Relaxed point defects in Pr3Re2O9 (P-1)

Each is one defect in a periodic cell, named by the atoms that it adds and removes. Nearby atoms may have rearranged, and its site needn't be the most stable one. Unless it was free, the lattice is the bulk crystal's, which may come from another functional.

One interstitial O atom (O55Pr18Re12, charge +5, atomic moments summing to 0.9 μB), loosely relaxed in r2SCAN:
85
Lattice="8.0988 6.372 -0.0018 8.8234 -6.3684 -0.0004 2.8598 -1.566 -10.6196" pbc="T T T"
O 13.896 -4.77 -10.445
O 11.506 -6.649 -9.896
O 8.284 -0.255 -9.891
O 13.977 -0.289 -9.919
O 11.286 -0.369 -9.813
O 16.938 -0.374 -9.828
Re 10.13 -5.32 -9.66
Re 12.569 1.027 -9.669
Pr 12.941 -2.607 -9.574
O 5.715 -0.639 -9.592
Re 6.843 0.972 -9.584
Pr 7.187 -2.541 -9.462
Pr 9.571 3.917 -9.478
O 11.45 -4.31 -8.655
O 8.263 2.021 -8.706
O 8.832 -4.415 -8.567
O 11.301 1.976 -8.59
O 13.92 2.015 -8.638
O 14.642 -4.632 -8.157
Pr 4.103 0.249 -7.769
Pr 9.773 0.328 -7.798
Pr 15.434 0.253 -7.809
O 14.279 -1.937 -7.609
O 8.615 -1.846 -7.586
O 11.085 4.448 -7.569
O 11.551 -1.487 -7.204
O 17.221 -1.521 -7.227
O 5.881 -1.535 -7.08
Pr 10.166 -3.559 -6.687
Pr 12.651 2.753 -6.67
Pr 7.059 2.832 -6.575
O 12.591 -3.642 -6.27
O 9.451 2.715 -6.253
O 11.027 -6.159 -6.193
O 7.065 -3.645 -6.246
Re 13.041 -1.753 -6.153
O 13.569 0.202 -6.21
Re 7.415 -1.734 -6.093
O 7.868 0.245 -6.136
Re 9.875 4.616 -6.098
O 11.064 0.708 -5.726
O 5.28 0.525 -5.565
O 16.571 0.505 -5.616
O 8.816 -2.137 -4.975
O 11.24 4.172 -4.961
O 14.365 -2.211 -4.949
Re 9.877 -6.203 -4.479
O 11.843 -1.741 -4.479
Re 6.688 0.169 -4.472
Re 12.371 0.19 -4.541
O 10.241 -4.316 -4.41
O 6.302 -1.81 -4.356
O 12.84 2.082 -4.373
O 8.68 4.54 -4.426
O 7.071 2.068 -4.303
Pr 12.785 -4.343 -3.986
Pr 7.163 -4.357 -3.945
Pr 9.554 2.034 -3.93
O 2.576 -0.062 -3.443
O 13.843 -0.053 -3.42
O 8.184 -0.024 -3.348
O 11.114 0.38 -3.131
O 8.709 -6.053 -2.976
O 5.475 0.322 -2.984
Pr 9.957 -1.804 -2.857
Pr 4.341 -1.851 -2.819
Pr 15.583 -1.841 -2.782
O 11.487 -3.579 -2.197
O 5.877 -3.601 -1.977
O 8.497 -3.522 -2.02
O 10.921 2.843 -2.044
O 5.204 2.882 -1.987
O 8.29 2.76 -1.945
Pr 12.589 0.958 -1.183
Pr 6.944 0.88 -1.123
Pr 10.25 -5.358 -1.04
Re 7.203 -2.619 -0.952
Re 12.669 -2.613 -0.952
O 11.428 -1.091 -0.97
Re 9.629 3.774 -0.94
O 2.825 -1.185 -0.822
O 8.443 -1.169 -0.776
O 14.019 -1.228 -0.789
O 5.783 -1.307 -0.708
O 8.24 5.074 -0.664

Pr in place of one Re atom (O54Pr19Re11, charge -2, atomic moments summing to 1.9 μB), loosely relaxed in r2SCAN:
84
Lattice="8.0988 6.372 -0.0018 8.8234 -6.3684 -0.0004 2.8598 -1.566 -10.6196" pbc="T T T"
O 11.55 -6.678 -9.987
O 5.684 -0.307 -9.902
O 8.34 -0.217 -9.95
O 13.997 -0.249 -9.95
O 11.338 -0.365 -9.811
O 16.97 -0.443 -9.816
Re 6.964 1.116 -9.666
Re 10.176 -5.388 -9.643
Re 12.614 1.077 -9.622
Pr 7.061 -2.338 -9.532
Pr 9.644 3.953 -9.359
Pr 12.836 -2.413 -9.345
O 11.504 -4.355 -8.693
O 8.292 2.112 -8.692
O 13.95 2.065 -8.685
O 14.455 -4.331 -8.643
O 11.286 1.986 -8.568
O 8.893 -4.512 -8.549
O 8.739 -1.986 -7.816
Pr 9.781 0.228 -7.75
Pr 15.448 0.275 -7.739
O 3.003 -1.791 -7.557
O 14.293 -1.839 -7.55
Pr 4.264 0.306 -7.65
O 5.798 -1.701 -7.524
O 11.499 -1.468 -7.302
O 17.153 -1.481 -7.242
Pr 10.182 -3.551 -6.657
O 7.704 0.059 -6.662
Pr 6.979 2.767 -6.562
Pr 12.588 2.848 -6.583
O 7.018 -3.805 -6.408
Re 7.372 -1.941 -6.385
O 12.48 -3.537 -6.279
O 13.481 0.288 -6.267
O 11.075 -6.046 -6.231
O 9.445 2.788 -6.249
Re 12.994 -1.672 -6.065
Re 9.834 4.727 -6.061
O 5.27 0.983 -5.741
O 8.428 -5.741 -5.635
O 10.836 0.601 -5.586
O 14.421 -2.289 -4.967
O 8.771 -2.071 -5.044
O 11.257 4.123 -4.922
O 6.061 -2.111 -4.753
Re 9.924 -6.236 -4.573
Re 12.379 0.086 -4.569
O 10.309 -4.288 -4.386
O 11.861 -1.861 -4.379
Pr 6.955 0.072 -4.417
O 12.787 1.995 -4.387
O 8.729 4.581 -4.373
O 7.426 2.318 -4.312
Pr 7.116 -4.384 -4.015
Pr 12.785 -4.402 -4.014
Pr 9.732 2.081 -3.915
O 13.937 -0.068 -3.398
O 2.601 -0.029 -3.371
O 8.673 -6.109 -3.029
Pr 15.622 -1.899 -2.964
O 11.26 0.254 -2.987
Pr 4.354 -1.83 -2.918
Pr 9.961 -1.781 -2.875
O 8.602 0.148 -2.847
O 5.36 0.25 -2.798
O 8.477 -3.532 -2.069
O 5.863 -3.63 -1.975
O 5.295 2.85 -2.045
O 11.481 -3.594 -1.919
O 10.983 2.847 -1.941
O 8.298 2.8 -1.835
Pr 10.154 -5.504 -1.273
Pr 12.674 0.841 -1.211
Pr 7.028 0.809 -1.141
Re 12.837 -2.594 -0.975
Re 7.195 -2.666 -0.914
Re 9.632 3.766 -0.923
O 14.124 -1.175 -0.784
O 2.812 -1.137 -0.845
O 5.808 -1.388 -0.58
O 8.468 -1.307 -0.596
O 11.441 -1.278 -0.65
O 8.287 5.105 -0.589

Pr in place of one Re atom (O54Pr19Re11, charge -1, atomic moments summing to 0.9 μB), loosely relaxed in r2SCAN:
84
Lattice="8.0988 6.372 -0.0018 8.8234 -6.3684 -0.0004 2.8598 -1.566 -10.6196" pbc="T T T"
O 11.549 -6.677 -9.984
O 5.67 -0.329 -9.87
O 8.329 -0.26 -9.91
O 14.003 -0.228 -9.948
O 16.965 -0.445 -9.829
O 11.336 -0.347 -9.809
Re 10.168 -5.394 -9.665
Re 6.96 1.101 -9.66
Pr 7.03 -2.373 -9.613
Re 12.613 1.086 -9.631
Pr 12.846 -2.415 -9.353
Pr 9.658 3.941 -9.352
O 11.499 -4.355 -8.702
O 14.458 -4.32 -8.658
O 8.291 2.094 -8.69
O 13.932 2.096 -8.664
O 8.899 -4.508 -8.568
O 11.287 1.996 -8.562
O 8.697 -2.028 -7.775
Pr 9.797 0.253 -7.771
Pr 15.452 0.281 -7.756
Pr 4.238 0.358 -7.66
O 3.044 -1.785 -7.548
O 14.287 -1.831 -7.548
O 5.885 -1.649 -7.43
O 11.473 -1.48 -7.298
O 17.176 -1.466 -7.259
Pr 10.214 -3.608 -6.669
O 7.767 0.034 -6.614
Pr 6.977 2.792 -6.56
Pr 12.574 2.823 -6.565
O 7.055 -3.816 -6.436
Re 7.404 -1.961 -6.39
O 12.488 -3.545 -6.294
O 13.489 0.283 -6.255
O 9.45 2.798 -6.262
O 11.094 -6.04 -6.22
Re 12.981 -1.668 -6.07
Re 9.847 4.733 -6.067
O 5.294 1.012 -5.766
O 8.455 -5.728 -5.66
O 10.865 0.642 -5.606
O 14.388 -2.296 -4.957
O 8.691 -2.067 -5.04
O 11.258 4.121 -4.915
O 6.095 -2.113 -4.778
Re 9.923 -6.24 -4.573
Re 12.373 0.086 -4.567
O 10.295 -4.276 -4.386
O 11.808 -1.849 -4.405
Pr 6.922 0.107 -4.396
O 12.799 1.997 -4.377
O 8.72 4.58 -4.395
O 7.418 2.34 -4.3
Pr 7.111 -4.418 -4.01
Pr 12.776 -4.396 -4.013
Pr 9.723 2.084 -3.917
O 13.924 -0.082 -3.396
O 2.597 -0.019 -3.382
Pr 15.621 -1.92 -2.969
O 11.249 0.266 -2.99
O 16.766 0.25 -3.038
Pr 4.348 -1.839 -2.917
Pr 9.975 -1.765 -2.805
O 8.587 0.139 -2.845
O 5.331 0.248 -2.782
O 8.477 -3.535 -2.079
O 5.863 -3.627 -1.986
O 5.303 2.83 -2.032
O 11.49 -3.597 -1.916
O 10.979 2.847 -1.941
O 8.298 2.796 -1.83
Pr 10.144 -5.493 -1.278
Pr 12.675 0.845 -1.213
Pr 7.017 0.815 -1.139
Re 12.852 -2.614 -0.96
Re 7.196 -2.674 -0.918
O 2.811 -1.128 -0.884
Re 9.627 3.761 -0.921
O 14.122 -1.191 -0.766
O 11.444 -1.287 -0.663
O 5.806 -1.39 -0.58
O 8.464 -1.31 -0.595
O 8.301 5.111 -0.586

Pr in place of one Re atom (O54Pr19Re11, charge +1, atomic moments summing to 0.9 μB), loosely relaxed in r2SCAN:
84
Lattice="8.0988 6.372 -0.0018 8.8234 -6.3684 -0.0004 2.8598 -1.566 -10.6196" pbc="T T T"
O 11.556 -6.684 -9.956
O 5.68 -0.346 -9.851
O 8.339 -0.25 -9.914
O 14.018 -0.232 -9.924
O 16.98 -0.464 -9.796
O 11.348 -0.356 -9.802
Re 10.174 -5.395 -9.661
Re 6.963 1.097 -9.666
Pr 7.038 -2.379 -9.606
Re 12.616 1.086 -9.618
Pr 12.86 -2.422 -9.396
Pr 9.65 3.922 -9.41
O 11.499 -4.349 -8.697
O 14.451 -4.348 -8.657
O 8.285 2.099 -8.681
O 8.9 -4.526 -8.556
O 13.948 2.086 -8.645
O 11.302 1.987 -8.545
O 8.71 -2.002 -7.777
Pr 9.789 0.258 -7.771
Pr 15.435 0.268 -7.759
Pr 4.226 0.328 -7.666
O 11.121 4.538 -7.558
O 14.283 -1.862 -7.546
O 5.905 -1.672 -7.411
O 11.495 -1.466 -7.272
O 17.188 -1.517 -7.225
Pr 10.207 -3.592 -6.716
O 7.741 0.064 -6.624
Pr 6.958 2.737 -6.588
Pr 12.63 2.823 -6.583
O 7.159 -3.82 -6.402
Re 7.428 -1.927 -6.375
O 12.483 -3.542 -6.283
O 13.449 0.268 -6.259
O 11.007 -6.072 -6.248
O 9.47 2.763 -6.248
Re 12.992 -1.702 -6.091
Re 9.85 4.66 -6.09
O 5.255 1.014 -5.763
O 16.463 0.45 -5.593
O 10.888 0.612 -5.588
O 14.386 -2.23 -4.972
O 8.715 -2 -5.046
O 11.297 4.195 -4.97
O 6.118 -2.123 -4.783
Re 9.881 -6.209 -4.557
Re 12.368 0.139 -4.528
O 10.212 -4.278 -4.43
O 11.844 -1.818 -4.396
Pr 6.896 0.108 -4.401
O 12.781 2.033 -4.372
O 8.815 4.577 -4.352
O 7.397 2.358 -4.326
Pr 7.133 -4.372 -3.995
Pr 12.773 -4.4 -3.991
Pr 9.688 2.065 -3.874
O 13.92 -0.055 -3.437
O 2.557 0 -3.419
O 8.668 -6.097 -3.017
Pr 15.641 -1.912 -2.968
O 11.265 0.302 -2.974
Pr 4.343 -1.834 -2.905
O 8.59 0.161 -2.874
Pr 9.975 -1.739 -2.796
O 5.305 0.262 -2.793
O 8.482 -3.517 -2.083
O 5.302 2.847 -2.055
O 5.868 -3.624 -1.996
O 11.489 -3.6 -1.94
O 10.973 2.857 -1.947
O 8.297 2.798 -1.831
Pr 10.148 -5.485 -1.234
Pr 12.68 0.861 -1.165
Pr 7.016 0.815 -1.126
Re 12.849 -2.618 -0.974
Re 7.195 -2.672 -0.919
O 2.81 -1.122 -0.895
Re 9.629 3.764 -0.917
O 14.116 -1.179 -0.807
O 11.445 -1.282 -0.679
O 5.802 -1.392 -0.597
O 8.458 -1.297 -0.617
O 8.291 5.115 -0.611

Pr in place of one O atom (O53Pr19Re12, charge +3), loosely relaxed in r2SCAN:
84
Lattice="8.0988 6.372 -0.0018 8.8234 -6.3684 -0.0004 2.8598 -1.566 -10.6196" pbc="T T T"
O 11.573 -6.747 -9.955
O 11.283 -0.359 -9.95
O 5.723 -0.335 -9.926
O 8.379 -0.114 -9.906
O 13.998 -0.119 -9.91
Re 12.51 1.05 -9.75
O 17.029 -0.498 -9.689
Pr 9.938 3.679 -9.727
Re 10.214 -5.371 -9.638
Re 6.954 1.169 -9.647
Pr 7.141 -2.242 -9.482
Pr 12.905 -2.44 -9.361
O 13.718 2.34 -8.809
O 11.54 -4.38 -8.696
O 14.325 -4.416 -8.666
O 8.913 -4.418 -8.593
O 11.19 1.937 -8.62
O 8.155 2.28 -8.587
Pr 4.118 0.053 -7.77
Pr 9.793 0.216 -7.762
Pr 15.12 0.852 -7.844
O 8.671 -1.864 -7.616
O 10.736 4.435 -7.568
O 14.587 -1.651 -7.521
O 5.974 -1.458 -7.353
O 11.645 -1.433 -7.364
Pr 17.088 -1.252 -7.4
Pr 10.296 -3.487 -6.679
Pr 12.561 2.845 -6.656
Pr 6.541 2.489 -6.507
O 6.91 -3.63 -6.315
O 12.788 -3.506 -6.31
O 13.54 0.415 -6.18
O 11.119 -6.183 -6.143
Re 7.417 -1.706 -6.076
Re 13.117 -1.541 -6.071
O 7.965 0.279 -6.123
O 8.891 3.218 -5.991
O 16.61 0.462 -5.842
O 5.324 0.632 -5.708
O 10.934 0.885 -5.736
Re 10.135 4.631 -5.549
O 3.91 -1.714 -5.253
O 8.89 -2.252 -5.034
O 14.511 -2.13 -4.934
Re 12.323 0.172 -4.573
O 10.378 -4.319 -4.477
O 11.82 -1.79 -4.542
Re 6.704 -0.015 -4.529
Re 10.014 -6.221 -4.427
O 6.333 -1.948 -4.388
O 12.725 2.126 -4.349
O 7.001 1.942 -4.231
Pr 7.103 -4.422 -4.044
Pr 12.848 -4.388 -3.972
Pr 9.416 1.819 -3.947
O 9.211 4.482 -3.788
O 13.81 -0.007 -3.366
O 8.216 -0.146 -3.304
O 2.679 0.171 -3.191
O 11.083 0.242 -3.068
O 16.71 0.285 -3.139
O 5.436 0.129 -3.045
Pr 4.329 -1.959 -2.897
Pr 9.962 -1.879 -2.897
Pr 15.654 -1.891 -2.894
O 8.497 -3.601 -2.064
O 5.884 -3.639 -1.967
O 11.524 -3.536 -1.971
O 10.954 2.676 -2.026
O 5.313 2.781 -1.998
O 8.268 2.671 -1.927
Pr 6.907 0.812 -1.271
Pr 12.666 0.86 -1.253
Pr 10.194 -5.447 -1.245
Re 9.683 3.683 -1.078
Re 12.855 -2.578 -0.968
O 8.328 5.114 -0.972
Re 7.237 -2.67 -0.934
O 14.195 -1.204 -0.856
O 2.843 -1.284 -0.826
O 8.541 -1.299 -0.713
O 11.509 -1.224 -0.668
O 5.846 -1.361 -0.629

Pr in place of one O atom (O53Pr19Re12, charge +5), loosely relaxed in r2SCAN:
84
Lattice="8.0988 6.372 -0.0018 8.8234 -6.3684 -0.0004 2.8598 -1.566 -10.6196" pbc="T T T"
O 7.646 -0.438 -10.197
O 11.696 -6.632 -9.896
O 17.002 -0.312 -9.941
O 11.157 -0.202 -9.894
O 13.963 -0.239 -9.913
Re 10.263 -5.333 -9.666
Re 12.577 1.022 -9.7
Re 7.017 1.198 -9.68
Pr 7.716 -2.772 -9.368
Pr 12.807 -2.415 -9.408
Pr 18.176 -2.311 -9.427
Pr 4.528 -2.222 -9.253
O 14.204 -4.648 -9.027
O 8.291 2.041 -8.657
O 13.93 2.15 -8.733
O 11.439 -4.246 -8.632
O 11.404 2.159 -8.608
O 8.941 -4.529 -8.463
Pr 15.444 0.237 -7.741
O 8.778 -1.752 -7.566
O 6.029 -1.291 -7.599
Pr 9.932 0.39 -7.619
O 14.343 -1.957 -7.538
O 3.1 -1.732 -7.492
Pr 12.91 -5.787 -7.442
O 17.24 -1.433 -7.352
O 11.629 -1.402 -7.348
Pr 10.103 -3.542 -6.487
O 6.914 -3.523 -6.372
Pr 7.059 2.874 -6.383
O 12.473 -3.633 -6.273
O 9.437 2.766 -6.336
Pr 12.63 2.758 -6.329
Re 13.02 -1.701 -6.079
Re 7.375 -1.612 -6.145
O 13.715 0.206 -6.082
O 8.088 0.288 -6.075
Re 9.853 4.691 -6.062
O 11.172 -6.101 -5.987
O 8.579 -5.578 -5.733
O 11.161 0.866 -5.73
O 5.542 1.001 -5.749
O 8.665 -2.316 -4.91
O 14.302 -2.445 -4.84
O 11.132 3.991 -4.818
O 5.97 -1.775 -4.698
Re 9.849 -6.34 -4.551
Re 6.752 0.091 -4.576
O 8.458 4.488 -4.617
O 11.698 -1.839 -4.55
Re 12.42 0.029 -4.524
O 7.299 1.989 -4.177
O 12.91 1.972 -4.19
O 10.318 -4.417 -4.145
Pr 7.205 -4.327 -4.07
Pr 12.783 -4.335 -3.987
Pr 9.691 2.01 -4.029
O 8.101 -0.234 -3.291
O 13.819 -0.217 -3.306
O 2.415 -0.273 -3.248
O 5.389 0.281 -3.166
O 16.606 0.219 -3.109
O 11.08 0.267 -3.095
Pr 15.58 -1.913 -2.902
Pr 9.956 -1.808 -2.877
Pr 4.35 -1.825 -2.839
O 8.511 -3.546 -2.073
O 5.322 2.782 -1.983
O 11.029 2.809 -1.974
O 5.936 -3.551 -1.929
O 11.553 -3.537 -1.913
O 8.36 2.836 -1.932
Pr 10.016 -5.332 -1.598
Pr 6.887 0.942 -1.401
Pr 12.625 0.94 -1.338
Re 7.287 -2.605 -0.953
Re 12.887 -2.511 -0.972
Re 9.708 3.734 -0.988
O 5.928 -1.222 -0.808
O 8.57 -1.222 -0.757
O 14.201 -1.149 -0.847
O 11.508 -1.224 -0.685
O 2.918 -1.203 -0.597
O 8.4 5.17 -0.564

Pr in place of one O atom (O53Pr19Re12, charge +4, atomic moments summing to 0.9 μB), loosely relaxed in r2SCAN:
84
Lattice="8.0988 6.372 -0.0018 8.8234 -6.3684 -0.0004 2.8598 -1.566 -10.6196" pbc="T T T"
O 11.273 -0.348 -9.952
O 11.56 -6.747 -9.948
O 5.713 -0.327 -9.916
O 8.375 -0.104 -9.907
O 13.991 -0.107 -9.911
Re 12.499 1.056 -9.75
Pr 9.933 3.678 -9.736
Re 10.223 -5.366 -9.623
O 17.017 -0.501 -9.627
Re 6.958 1.175 -9.647
Pr 7.131 -2.228 -9.48
Pr 12.912 -2.426 -9.367
O 13.708 2.353 -8.808
O 11.539 -4.363 -8.701
O 14.319 -4.411 -8.671
O 8.921 -4.407 -8.593
O 11.187 1.949 -8.613
O 8.138 2.306 -8.588
Pr 15.119 0.878 -7.867
Pr 4.139 0.075 -7.801
Pr 9.798 0.219 -7.756
O 8.657 -1.855 -7.618
O 14.596 -1.646 -7.539
O 10.707 4.444 -7.549
O 11.652 -1.425 -7.366
Pr 17.009 -1.299 -7.39
O 5.944 -1.475 -7.332
Pr 10.3 -3.46 -6.691
Pr 12.579 2.829 -6.646
Pr 6.528 2.463 -6.504
O 6.917 -3.635 -6.308
O 12.801 -3.503 -6.316
O 13.547 0.416 -6.186
O 11.166 -6.181 -6.134
Re 7.414 -1.707 -6.07
Re 13.125 -1.538 -6.075
O 7.956 0.276 -6.122
O 8.911 3.235 -6.012
O 16.624 0.436 -5.86
O 5.314 0.619 -5.709
O 10.943 0.89 -5.735
Re 10.173 4.623 -5.563
O 3.884 -1.73 -5.165
O 8.89 -2.246 -5.033
O 14.536 -2.117 -4.956
Re 12.333 0.169 -4.571
Re 10.015 -6.224 -4.456
O 10.355 -4.329 -4.502
O 11.832 -1.797 -4.548
Re 6.698 -0.018 -4.524
O 6.329 -1.951 -4.377
O 12.733 2.119 -4.341
O 7.004 1.941 -4.235
Pr 7.102 -4.42 -4.037
Pr 12.841 -4.388 -3.979
Pr 9.422 1.805 -3.944
O 9.254 4.47 -3.82
O 13.818 -0.015 -3.368
O 8.211 -0.147 -3.301
O 2.65 0.166 -3.216
O 16.727 0.278 -3.173
O 11.088 0.237 -3.071
O 5.423 0.137 -3.048
Pr 9.963 -1.881 -2.896
Pr 15.65 -1.899 -2.897
Pr 4.366 -1.963 -2.81
O 8.502 -3.612 -2.053
O 5.899 -3.66 -1.952
O 11.525 -3.544 -1.983
O 10.953 2.676 -2.017
O 5.311 2.781 -2.008
O 8.268 2.676 -1.936
Pr 6.903 0.817 -1.274
Pr 10.197 -5.449 -1.244
Pr 12.661 0.851 -1.25
Re 9.676 3.686 -1.081
Re 12.852 -2.578 -0.98
O 8.325 5.121 -0.984
Re 7.249 -2.675 -0.927
O 14.194 -1.206 -0.86
O 2.838 -1.277 -0.826
O 8.536 -1.302 -0.709
O 11.505 -1.23 -0.677
O 5.839 -1.374 -0.641

Re in place of one Pr atom (O54Pr17Re13, charge +2), loosely relaxed in r2SCAN:
84
Lattice="8.0988 6.372 -0.0018 8.8234 -6.3684 -0.0004 2.8598 -1.566 -10.6196" pbc="T T T"
O 11.501 -6.682 -9.939
O 5.792 -0.376 -9.907
O 11.295 -0.367 -9.857
O 13.971 -0.261 -9.911
O 16.955 -0.42 -9.736
O 8.408 -0.001 -9.749
Re 12.563 1.058 -9.689
Re 10.117 -5.316 -9.633
Re 6.874 1.196 -9.581
Pr 7.152 -2.362 -9.384
Pr 12.811 -2.446 -9.414
Pr 9.634 3.936 -9.43
O 14.094 -4.431 -8.937
O 13.877 2.097 -8.729
O 8.789 -4.409 -8.601
O 11.407 -4.332 -8.641
O 11.214 1.991 -8.649
O 7.731 2.416 -8.256
Pr 9.882 0.158 -7.763
Pr 15.414 0.322 -7.757
Pr 4.183 0.263 -7.744
O 14.497 -2.058 -7.551
O 8.693 -1.926 -7.588
O 11.032 4.531 -7.559
O 5.882 -1.554 -7.322
O 11.629 -1.548 -7.339
O 16.957 -1.526 -6.92
Pr 12.639 2.798 -6.665
Pr 10.195 -3.589 -6.597
Re 7.196 3.227 -6.493
O 6.922 -3.655 -6.278
O 7.9 0.152 -6.312
O 13.555 0.227 -6.309
O 9.185 2.846 -6.259
O 11.06 -6.107 -6.239
O 12.643 -3.67 -6.196
Re 7.397 -1.753 -6.093
Re 13.095 -1.779 -6.08
Re 9.898 4.75 -5.974
O 10.991 0.675 -5.703
O 8.567 -5.598 -5.629
O 5.117 0.382 -5.577
O 14.778 -2.206 -5.173
O 8.817 -2.316 -4.936
O 7.117 2.126 -4.866
O 11.205 3.96 -4.922
Re 6.746 0.092 -4.723
Re 12.468 0.068 -4.621
Re 9.938 -6.208 -4.487
O 6.235 -1.869 -4.416
O 12.019 -1.906 -4.391
O 12.888 1.983 -4.432
O 10.445 -4.316 -4.305
O 8.757 4.591 -4.288
Pr 7.153 -4.339 -3.981
Pr 9.646 1.949 -4.018
Pr 12.838 -4.426 -3.931
O 13.946 -0.082 -3.386
O 8.221 0.032 -3.444
O 2.653 -0.044 -3.315
O 11.187 0.242 -3.108
O 5.59 0.312 -3.059
O 8.697 -6.042 -3.002
Pr 9.991 -1.862 -2.882
Pr 4.368 -1.794 -2.847
Pr 15.634 -1.773 -2.81
O 8.499 -3.541 -1.981
O 8.315 2.724 -2.041
O 5.367 2.844 -1.973
O 10.967 2.799 -2.042
O 5.845 -3.602 -1.935
O 11.56 -3.607 -1.892
Pr 10.183 -5.493 -1.169
Pr 6.967 0.875 -1.223
Pr 12.596 0.888 -1.237
Re 9.643 3.721 -1.002
Re 7.19 -2.615 -0.937
Re 12.867 -2.565 -0.931
O 2.801 -1.231 -0.769
O 8.476 -1.188 -0.787
O 14.148 -1.136 -0.79
O 5.8 -1.269 -0.651
O 11.469 -1.263 -0.718
O 8.223 5.031 -0.701

Re in place of one Pr atom (O54Pr17Re13, charge +4, atomic moments summing to 1.8 μB), loosely relaxed in r2SCAN:
84
Lattice="8.0988 6.372 -0.0018 8.8234 -6.3684 -0.0004 2.8598 -1.566 -10.6196" pbc="T T T"
O 11.594 -6.589 -9.997
O 5.947 -0.508 -9.952
O 14.043 -0.267 -9.915
O 17.02 -0.327 -9.822
Re 7.163 0.949 -9.818
Re 10.185 -5.291 -9.691
O 11.404 -0.367 -9.614
Re 12.601 1.038 -9.607
Pr 7.226 -2.522 -9.434
Pr 12.78 -2.397 -9.423
Pr 9.677 3.935 -9.434
O 8.432 1.954 -8.79
O 11.481 -4.293 -8.683
O 13.964 2.066 -8.695
O 14.678 -4.602 -8.599
O 8.869 -4.388 -8.557
O 11.355 2.056 -8.548
Pr 15.476 0.264 -7.792
O 14.283 -1.888 -7.653
O 8.576 -1.695 -7.658
Pr 4.211 0.342 -7.693
Pr 9.905 0.322 -7.673
O 2.997 -1.781 -7.564
O 11.562 -1.545 -7.198
O 17.18 -1.518 -7.238
O 5.887 -1.443 -7.223
Pr 10.136 -3.491 -6.678
Pr 7.061 2.809 -6.741
Pr 12.693 2.91 -6.638
O 12.695 -3.657 -6.277
O 13.521 0.255 -6.26
O 9.457 2.765 -6.279
O 11.014 -6.085 -6.198
O 7.034 -3.545 -6.202
Re 13.101 -1.734 -6.109
O 7.89 0.371 -6.135
Re 9.861 4.695 -6.07
Re 7.377 -1.611 -6.023
O 8.415 -5.78 -5.586
O 10.944 0.611 -5.601
O 5.09 0.445 -5.372
O 14.559 -2.153 -5.066
O 8.951 -2.061 -5.043
O 11.249 4.152 -4.957
Re 12.434 0.131 -4.55
Re 9.879 -6.192 -4.524
Re 6.748 0.177 -4.548
O 10.29 -4.272 -4.407
O 11.988 -1.854 -4.412
O 6.242 -1.829 -4.355
O 12.839 2.036 -4.389
O 7.198 2.072 -4.428
O 8.719 4.565 -4.35
Pr 12.713 -4.354 -3.977
Pr 7.133 -4.316 -3.966
Pr 9.582 1.916 -4.041
O 2.594 -0.011 -3.364
O 13.937 -0.042 -3.388
O 8.045 -0.124 -3.084
O 8.7 -5.999 -2.976
Pr 10.038 -1.879 -2.964
O 11.177 0.246 -3.048
Pr 15.58 -1.755 -2.884
Pr 4.211 -1.819 -2.824
O 5.675 0.464 -2.766
O 5.117 3.097 -2.259
O 10.797 2.764 -2.12
O 8.458 -3.357 -2.013
O 11.409 -3.654 -1.92
O 5.739 -3.578 -1.839
O 8.096 2.17 -1.579
Re 6.957 0.556 -1.331
Pr 1.458 0.717 -1.16
Pr 12.565 0.835 -1.162
Re 7.12 -2.603 -0.99
Re 12.777 -2.584 -0.996
Re 9.473 3.535 -0.99
O 2.7 -1.359 -0.825
O 5.761 -1.145 -0.811
O 8.148 4.897 -0.753
O 11.339 -1.346 -0.66
O 14.023 -1.115 -0.749
O 8.132 -0.86 -0.639
O 5.785 1.392 -0.002

Re in place of one Pr atom (O54Pr17Re13, charge +3, atomic moments summing to 2.8 μB), loosely relaxed in r2SCAN:
84
Lattice="8.0988 6.372 -0.0018 8.8234 -6.3684 -0.0004 2.8598 -1.566 -10.6196" pbc="T T T"
O 11.514 -6.66 -9.913
O 5.774 -0.387 -9.864
O 13.954 -0.275 -9.889
O 11.28 -0.382 -9.835
O 16.953 -0.369 -9.81
O 8.394 -0.034 -9.757
Re 12.555 1.051 -9.668
Re 10.128 -5.299 -9.645
Re 6.884 1.198 -9.576
Pr 12.783 -2.452 -9.444
Pr 7.146 -2.373 -9.424
Pr 9.573 3.958 -9.371
O 14.131 -4.42 -8.919
O 13.875 2.091 -8.717
O 8.816 -4.4 -8.597
O 11.437 -4.334 -8.619
O 11.208 1.97 -8.621
O 7.833 2.416 -8.345
Pr 4.18 0.219 -7.808
Pr 9.86 0.156 -7.763
Pr 15.449 0.327 -7.757
O 14.546 -2.11 -7.566
O 8.699 -1.971 -7.587
O 11.043 4.5 -7.528
O 5.92 -1.599 -7.321
O 11.668 -1.551 -7.318
O 17.06 -1.49 -7.112
Pr 12.615 2.775 -6.666
Pr 10.253 -3.614 -6.595
Re 15.973 -3.083 -6.517
O 6.94 -3.695 -6.284
O 7.855 0.087 -6.308
O 13.564 0.227 -6.299
O 11.111 -6.115 -6.217
O 9.073 2.857 -6.163
O 12.725 -3.648 -6.144
Re 7.416 -1.836 -6.12
Re 13.129 -1.758 -6.048
Re 9.876 4.761 -5.962
O 10.991 0.679 -5.705
O 8.593 -5.576 -5.64
O 5.086 0.256 -5.577
O 14.869 -1.984 -5.173
O 6.795 2.099 -5.073
O 8.83 -2.27 -4.957
O 11.177 3.943 -4.899
Re 6.688 0.068 -4.72
Re 12.455 0.075 -4.612
Re 9.95 -6.214 -4.487
O 6.267 -1.888 -4.408
O 12.034 -1.899 -4.377
O 12.868 1.988 -4.418
O 10.451 -4.299 -4.311
O 8.735 4.614 -4.28
Pr 7.152 -4.383 -3.954
Pr 9.734 1.994 -3.967
Pr 12.825 -4.443 -3.904
O 8.152 0.168 -3.538
O 13.928 -0.066 -3.372
O 2.663 -0.035 -3.292
O 11.166 0.234 -3.106
O 5.586 0.299 -3.058
O 8.705 -6.031 -2.988
Pr 10.034 -1.911 -2.863
Pr 4.348 -1.804 -2.824
Pr 15.631 -1.733 -2.774
O 8.321 2.726 -2.052
O 8.502 -3.536 -1.999
O 5.369 2.839 -1.977
O 10.976 2.795 -2.01
O 5.854 -3.597 -1.927
O 11.552 -3.62 -1.899
Pr 10.19 -5.506 -1.159
Pr 6.948 0.911 -1.187
Pr 12.579 0.891 -1.219
Re 7.196 -2.598 -0.954
Re 9.62 3.724 -0.976
Re 12.871 -2.57 -0.935
O 8.483 -1.159 -0.851
O 2.8 -1.242 -0.761
O 14.138 -1.138 -0.776
O 5.806 -1.252 -0.661
O 11.459 -1.282 -0.725
O 8.221 5.025 -0.668
